Relaxed structures from a DFT study of an O vacancy near the interface of amorphous Al2O3 on amorphous In3GaZn2O8

They can include metastable forms and reference structures, such as a clean host or a free molecule. Learned potentials proposed many of the starting structures, and made any amorphous part.

A periodic cell (Al104Ga20In60O315Zn40), relaxed in HSE06:
539
Lattice="11 11 0 -11 11 0 0 0 26.1985" pbc="T T T"
O -3.46 9.471 0.243
O 7.543 9.456 0.247
O 0.329 10.063 0.205
O 0.333 21.051 0.208
In -2.751 3.515 0.385
In -2.744 14.516 0.387
O -5.455 7.182 0.613
O 5.537 7.172 0.611
In 2.586 14.757 0.643
In 2.582 3.75 0.662
Zn -4.075 11.225 0.815
Zn 6.922 11.216 0.79
Zn -7.394 11.342 0.782
Zn 3.587 11.338 0.755
O -1.76 5.163 1.027
Ga -5.254 5.296 1.038
O -1.749 16.162 1.021
Ga -5.254 16.29 1.05
In 3.467 7.458 1.086
O 1.314 7.711 1.137
In -1.617 9.099 1.078
O -5.003 14.194 1.146
O 5.987 14.191 1.127
In 3.48 18.469 1.103
O 1.326 18.706 1.143
In -1.612 20.086 1.08
O 3.874 5.217 1.419
In 0.092 6.015 1.411
O 3.873 16.226 1.407
In 0.108 17.009 1.407
Zn 0.063 2.414 1.613
Zn 0.061 13.42 1.603
O -1.809 2.25 1.698
O 3.269 9.672 1.732
O -1.809 13.261 1.715
O -7.722 9.672 1.755
Zn 1.333 9.711 1.95
O -7.691 13.039 1.927
O 3.296 13.037 1.897
Zn -9.659 9.708 1.952
O 1.056 3.967 2.279
O 1.058 14.977 2.265
O -1.55 7.494 2.398
O -5.141 11.138 2.443
O 5.864 11.114 2.423
O -1.527 18.483 2.402
O -2.146 10.506 2.578
O 8.869 10.492 2.581
O -10.122 11.792 2.57
O 0.864 11.799 2.567
Zn -2.538 5.726 2.722
Zn -2.517 16.718 2.72
O -4.477 5.663 2.752
In -5.637 13.139 2.787
In 5.359 13.115 2.756
O -4.456 16.668 2.752
O 3.916 7.267 3.137
O -7.064 7.265 3.158
Zn 4.127 5.183 3.426
Zn 4.141 16.165 3.41
Zn -2.121 2.711 3.525
Ga -0.672 11.096 3.493
Ga 10.34 11.089 3.494
Ga -8.647 12.542 3.482
Ga 2.348 12.549 3.461
Zn -2.115 13.711 3.546
O 0.554 6.496 3.599
O 0.243 9.443 3.628
In 4.271 9.443 3.558
In -6.736 9.452 3.591
O 0.588 17.502 3.608
O 0.259 20.44 3.636
O 7.166 12.963 3.928
O -1.565 4.493 4.02
O -3.832 12.971 3.96
O -1.545 15.495 4.029
Ga -0.811 7.734 4.106
In 7.27 10.702 4.144
Ga -0.781 18.731 4.109
O -4.863 8.943 4.209
O 6.137 8.935 4.207
In -3.741 10.71 4.166
O -6.258 14.523 4.193
O 4.736 14.491 4.157
In 0.647 4.43 4.313
Zn 2.298 7.1 4.252
O -7.471 11.353 4.301
O 3.529 11.351 4.253
In 0.662 15.439 4.304
Zn 2.334 18.099 4.297
O -0.958 1.48 4.601
In -4.585 6.909 4.576
In 6.454 6.902 4.574
O -0.963 12.471 4.624
O 2.661 5.277 4.836
O 2.685 16.263 4.826
O 1.779 2.584 4.89
O 1.774 13.578 4.881
O -2.473 7.142 4.992
O -2.446 18.149 4.997
O -8.056 8.7 5.233
O 2.915 8.697 5.188
Zn 1.163 9.492 5.387
Zn 1.19 20.492 5.392
O -2.191 10.175 5.607
O 8.809 10.185 5.611
In -4.679 13.894 5.63
In 6.312 13.9 5.591
O -4.157 5.005 5.677
O -4.118 16.002 5.693
O -0.184 8.107 5.885
O -0.156 19.103 5.89
O -4.644 11.514 6.007
O 6.352 11.527 5.963
Zn 4.336 11.552 5.988
In -2.051 4.982 6.05
Zn -6.667 11.529 6.058
In -2.018 15.976 6.064
In 3.129 3.896 6.221
O 5.164 6.908 6.232
In 3.099 14.895 6.232
O 0.094 4.865 6.278
O -5.834 6.952 6.273
O 0.133 15.866 6.284
Zn 1.181 1.603 6.537
In -1.854 12.05 6.497
In 9.172 12.068 6.476
Zn 1.156 12.596 6.519
O -6.473 13.412 6.627
O 4.517 13.416 6.603
O -2.893 2.955 6.742
In -2.147 8.405 6.828
O -2.881 13.957 6.77
In -2.107 19.41 6.829
O -9.844 10.668 6.873
O 1.183 10.658 6.88
In 3.861 8.209 7.041
Zn 0.347 6.581 7.053
In -7.105 8.271 7.128
Zn 0.385 17.585 7.067
Zn -5.151 5.479 7.314
Zn -5.134 16.467 7.319
O -0.394 2.058 7.486
O 4.34 10.257 7.471
O -0.402 13.041 7.493
O -1.675 6.418 7.635
O -6.681 10.298 7.601
O -1.641 17.42 7.638
O 2.13 2.847 7.752
O 1.768 7.766 7.837
O 2.122 13.821 7.759
In 6.477 10.77 7.938
O 1.784 18.779 7.868
O -3.827 8.755 7.986
O 7.185 8.757 7.96
In -4.56 10.773 8.015
O 4.176 4.735 8.095
O 4.152 15.726 8.085
Ga 0.919 9.47 8.226
Ga 0.931 20.485 8.231
O -2.636 11.567 8.417
O 8.37 11.575 8.391
In -7 13.566 8.722
In 4.004 13.556 8.697
O -0.816 9.149 8.798
In 7.764 13.778 8.843
O -0.823 20.159 8.789
O -4.197 4.817 8.918
O -5.046 12.738 8.942
O 5.945 12.706 8.905
In -3.223 13.784 8.867
O -4.181 15.85 8.949
In 0.361 3.018 9.113
O 4.359 8.031 9.147
In 0.364 13.999 9.118
Zn -2.383 5.592 9.249
O -6.627 8.04 9.226
Zn -2.356 16.602 9.248
In 3.957 10.119 9.574
O -1.587 3.833 9.709
O -1.563 14.845 9.72
Zn 2.222 7.487 9.772
In 6.522 8.164 9.843
O 1.872 9.63 9.831
O -9.175 9.656 9.843
Zn 2.247 18.534 9.82
In -4.457 8.164 9.889
In -7.038 10.104 9.861
O 3.3 12.019 9.93
O -7.704 12.058 9.969
In 4.786 16.228 10.05
In 4.813 5.244 10.072
O 5.992 10.186 10.124
O -4.929 10.194 10.175
In -1.729 11.102 10.207
In 9.278 11.101 10.179
O -0.111 1.309 10.324
Ga -0.885 8.063 10.344
O -0.086 12.28 10.323
Ga -0.885 19.078 10.341
O 1.797 3.781 10.382
O -2.528 7.202 10.402
O 1.783 14.804 10.392
O -2.535 18.218 10.386
O 0.479 6.904 10.599
O 0.486 17.934 10.627
Zn 1.57 11.438 10.677
Zn -9.449 11.469 10.669
O -6.408 14.293 10.731
O 4.575 14.262 10.707
Zn 5.918 12.612 10.905
Zn -5.06 12.652 10.937
O -3.03 12.693 10.899
O 7.939 12.66 10.889
O 3.168 6.346 11.009
O 3.174 17.345 11.048
O -5.026 6.518 11.138
O 5.934 6.613 11.169
O -1.169 9.522 11.524
O -1.196 20.533 11.518
Ga -8.038 13.864 11.607
Ga 2.946 13.89 11.591
In 1.369 5.339 11.835
In -1.821 2.96 11.887
In -1.806 13.995 11.9
In 1.367 16.374 11.852
O -7.3 9.555 12.027
Zn -3.206 17.424 12.114
Zn -3.164 6.421 12.153
In 4.303 7.652 12.243
In -6.546 7.503 12.293
O -8.907 12.381 12.311
O 2.109 12.399 12.294
O -0.166 3.95 12.413
O -0.158 14.993 12.44
O -3.072 4.554 12.601
O -3.047 15.586 12.619
O -4.801 8.568 12.707
O 6.035 8.701 12.722
O -5.674 12.26 12.704
O 5.311 12.283 12.72
Zn -5.517 10.364 12.839
O 2.858 4.181 12.866
O 2.89 15.21 12.853
Zn 5.588 10.475 12.958
O -0.993 1.406 13.307
Ga -1.079 8.974 13.312
O -0.983 12.444 13.316
Ga -1.134 20.004 13.31
O -2.425 18.662 13.45
O -2.328 7.606 13.497
In 2.461 9.509 13.457
Ga 0.831 1.48 13.605
Ga 0.844 12.466 13.604
In -8.574 9.453 13.661
O 0.573 19.401 13.732
O 0.623 8.407 13.764
O 0.773 5.729 13.927
O 3.71 6.982 14.048
O 0.838 16.702 13.989
O 3.381 18.533 14.011
Al -0.068 4.234 14.133
Zn 3.986 4.997 14.128
Ga 5.895 13.109 14.244
Ga -5.174 13.153 14.203
O -5.333 14.998 14.229
Al -0.044 15.223 14.169
Al -3.459 4.246 14.295
O 5.678 14.936 14.265
Al -3.485 15.251 14.296
Zn 3.845 15.525 14.388
O 1.364 10.962 14.512
O 7.704 13.438 14.463
O -3.339 13.451 14.454
In -3.896 8.513 14.591
In 7.028 8.464 14.601
O -9.664 10.98 14.561
O -4.683 10.44 14.687
O 6.423 10.467 14.744
O 0.956 13.901 14.747
O 0.901 2.911 14.757
O -1.594 9.956 14.818
O 9.424 9.96 14.838
Al 0.716 7.095 14.95
Al 0.716 18.108 14.947
O -1.586 4.518 15
O -1.554 15.488 15.058
In -1.892 12.108 15.201
In 9.14 12.097 15.225
O -3.729 5.724 15.371
O -3.708 16.704 15.404
O 3.003 9.224 15.548
O -7.982 9.379 15.731
Al 3.644 7.52 15.847
O -0.833 18.263 15.843
O -0.819 7.261 15.87
Al -7.389 7.638 15.863
O -5.786 12.601 15.906
O 5.266 12.582 15.947
O 4.035 16.782 15.928
Al -2.036 5.966 15.963
O 5.617 7.645 15.984
O -5.399 7.692 15.954
Al -2.025 16.951 15.996
O 4.066 5.696 16.135
O 1.916 6.788 16.163
Al 1.848 10.464 16.183
O 1.891 17.87 16.208
Al -1.25 8.973 16.291
Al -9.221 10.528 16.266
Al -4.889 11.089 16.28
O 3.014 14.529 16.295
Al -1.266 19.974 16.304
O 2.933 3.471 16.412
Al -5.241 5.872 16.408
Al 6.176 11.081 16.35
Al 1.213 2.654 16.516
Al 5.784 5.811 16.467
Al 1.239 13.62 16.513
O -2.94 8.505 16.619
O 8.055 8.485 16.623
O -0.644 2.072 16.696
Al 2.397 5.143 16.749
O -0.608 13.055 16.675
Al 2.361 16.191 16.705
O -3.206 11.432 16.772
O 7.851 11.421 16.827
O 2.071 12.097 16.828
O 0.299 9.698 16.895
O -9.022 12.124 16.921
O 0.263 20.711 16.946
Al -6.493 13.878 16.968
Al 4.542 13.882 16.968
O 0.644 15.312 17.035
O 0.596 4.302 17.099
O 5.731 15.197 17.233
O -5.223 15.125 17.265
Al -1.219 3.582 17.439
O 5.487 9.839 17.395
O -5.527 9.872 17.398
Al -1.2 14.574 17.395
O -2.122 5.16 17.535
Al -4.477 8.302 17.487
Al 6.534 8.265 17.505
O -2.092 16.154 17.573
O 3.824 7.749 17.875
O -7.176 7.766 17.866
O -2.916 13.879 17.854
O 8.027 13.9 17.869
O -4.387 6.429 17.971
O -4.366 17.396 17.999
Al -3.742 4.474 18.123
O 2.602 10.227 18.146
O -8.432 10.265 18.246
Al -3.713 15.427 18.151
Al -6.935 9.419 18.348
Al -3.085 12.223 18.342
Al 4.091 9.386 18.359
Al 7.92 12.248 18.378
O 4.204 13.027 18.446
O 2.5 5.31 18.502
O -6.801 13 18.453
O 2.53 16.313 18.454
Al 0.831 9.613 18.628
Al -8.477 12.143 18.725
Al 2.545 12.104 18.665
O 1.436 13.561 18.742
Al 0.816 20.631 18.684
O 1.411 2.576 18.873
Al 2.691 6.966 18.971
Al 2.684 17.974 18.953
Al 1.062 4.378 19.101
Al 1.091 15.369 19.077
O -0.823 3.503 19.232
O 1.312 8.009 19.166
O -4.204 8.571 19.244
O -0.857 9.103 19.247
O -4.526 11.626 19.182
O 6.459 11.614 19.167
O -0.767 14.496 19.19
O 1.305 19.011 19.171
O 6.799 8.548 19.258
O -1.658 11.875 19.34
O -0.865 20.103 19.289
O 9.317 11.907 19.403
O 0.001 5.77 19.466
O 0.813 11.201 19.519
Al -0.099 12.84 19.501
O 0.035 16.764 19.461
Al -0.125 1.865 19.585
O -10.249 11.204 19.597
Al -3.812 6.842 19.694
Al -3.798 17.82 19.71
O -3.525 4.778 19.879
Al -0.355 7.457 19.913
O -3.502 15.745 19.898
Al -0.351 18.451 19.918
Al -1.596 5.067 19.979
Al -5.941 12.562 19.97
Al 5.062 12.559 19.963
Al -1.569 16.051 19.953
O -2.087 17.818 20.04
O -2.104 6.842 20.05
O -6.493 9.39 20.143
O 4.518 9.377 20.145
Al -1.537 10.353 20.246
Al -4.643 10.023 20.29
Al 6.365 10.012 20.294
Al 9.478 10.371 20.278
O -7.669 11.907 20.419
O 3.344 11.875 20.37
O 3.409 17.8 20.548
O 3.416 6.8 20.568
O 1.798 4.342 20.936
O -5.092 6.426 20.877
O 5.918 6.411 20.887
O 1.833 15.309 20.887
O -5.118 13.863 20.973
O 5.89 13.863 20.962
O -3.042 10.231 21.062
O 7.959 10.225 21.068
O 0.455 12.9 21.237
O 0.418 1.906 21.322
Al -6.201 7.799 21.294
Al 4.81 7.787 21.305
Al -4.883 15.658 21.333
Al 6.115 15.67 21.321
Al 0.951 11.189 21.427
O -5.45 11.396 21.391
O 5.555 11.396 21.387
O 2.071 9.834 21.548
Al -7.229 10.511 21.484
Al 3.782 10.499 21.475
Al -10.069 11.193 21.486
O 0.136 7.447 21.625
O -8.939 9.837 21.57
O -1.182 15.645 21.635
Al 2.921 16.508 21.633
O 0.128 18.442 21.631
O -1.192 4.657 21.651
Al 2.917 5.517 21.661
O -0.593 10.411 21.71
O 10.389 10.411 21.764
O -4.86 8.825 21.962
O 6.146 8.819 21.968
Al 1.348 3.113 22.11
Al 1.354 14.1 22.075
O 4.334 4.591 22.229
O 4.339 15.594 22.212
Al -4.52 12.711 22.3
Al 6.485 12.714 22.293
Al 1.681 8.166 22.393
Al 1.676 19.159 22.395
Al 0.089 5.771 22.529
Al 0.085 16.765 22.52
O -7.403 8.271 22.588
O 3.605 8.286 22.589
Al -3.468 9.598 22.647
Al 7.538 9.592 22.654
O -2.859 13.303 22.691
O 8.143 13.306 22.697
O -3.845 4.867 22.835
O 1.863 6.326 22.821
O -3.842 15.861 22.841
O 1.859 17.302 22.794
Al -2.206 4.108 22.991
O -8.269 13.421 23.032
O 2.742 13.418 22.998
Al -2.203 15.102 22.978
O 0.614 4.065 23.349
O -7.041 10.928 23.297
O 3.959 10.927 23.283
O 0.616 15.042 23.322
Al -0.568 10.013 23.409
O 0.985 11.424 23.415
O -2.045 8.918 23.454
O -10.006 11.406 23.461
Al -6.883 14.404 23.527
Al 4.119 14.406 23.508
O -2.055 19.902 23.479
Al -0.578 20.992 23.451
O -3.986 11.098 23.568
O 7.015 11.094 23.568
O -5.441 13.389 23.694
O 5.56 13.39 23.683
O -1.208 5.909 23.771
O -1.205 16.892 23.767
O 0.716 8.819 23.859
Al -8.374 11.859 23.894
Al 2.619 11.858 23.861
O 0.713 19.794 23.868
O -6.027 6.445 24.1
O 4.978 6.45 24.094
Al -4.479 5.776 24.237
Al -6.89 7.911 24.216
Al 4.108 7.913 24.215
Al -2.497 12.491 24.25
Al -4.481 16.765 24.243
Al -5.608 10.814 24.341
Al 5.389 10.808 24.331
Al 8.505 12.487 24.252
Al -1.786 7.402 24.406
Al -1.784 18.38 24.419
O -1.194 11.322 24.549
O -1.68 3.366 24.607
O 9.802 11.317 24.574
O -1.679 14.363 24.598
O -3.482 7.137 24.826
O -5.649 9.11 24.808
O 5.352 9.107 24.81
O -3.479 18.115 24.842
Al 0.054 3.831 24.975
Al 0.057 14.826 24.955
O 2.781 8.05 25.347
Al 0.504 11.593 25.344
O -7.006 14.387 25.31
O 3.992 14.387 25.291
Al 0.51 0.59 25.361
O 2.789 19.049 25.355
O 2.321 11.603 25.534
O -4.413 4.637 25.589
Al 0.978 8.412 25.62
O -8.669 11.608 25.569
O 7.434 12.785 25.645
Al -5.331 13.58 25.599
Al 5.663 13.574 25.585
O -4.423 15.623 25.591
Al 0.988 19.4 25.627
O -3.559 12.789 25.651
O -0.78 7.786 25.794
Al -4.489 8.221 25.812
Al 6.509 8.21 25.813
O -5.827 11.76 25.832
O 5.165 11.756 25.82
O 0.426 13.308 25.846
O -0.772 18.767 25.802
O 0.431 2.309 25.854
O 1.006 4.92 25.988
O 1.008 15.917 25.966
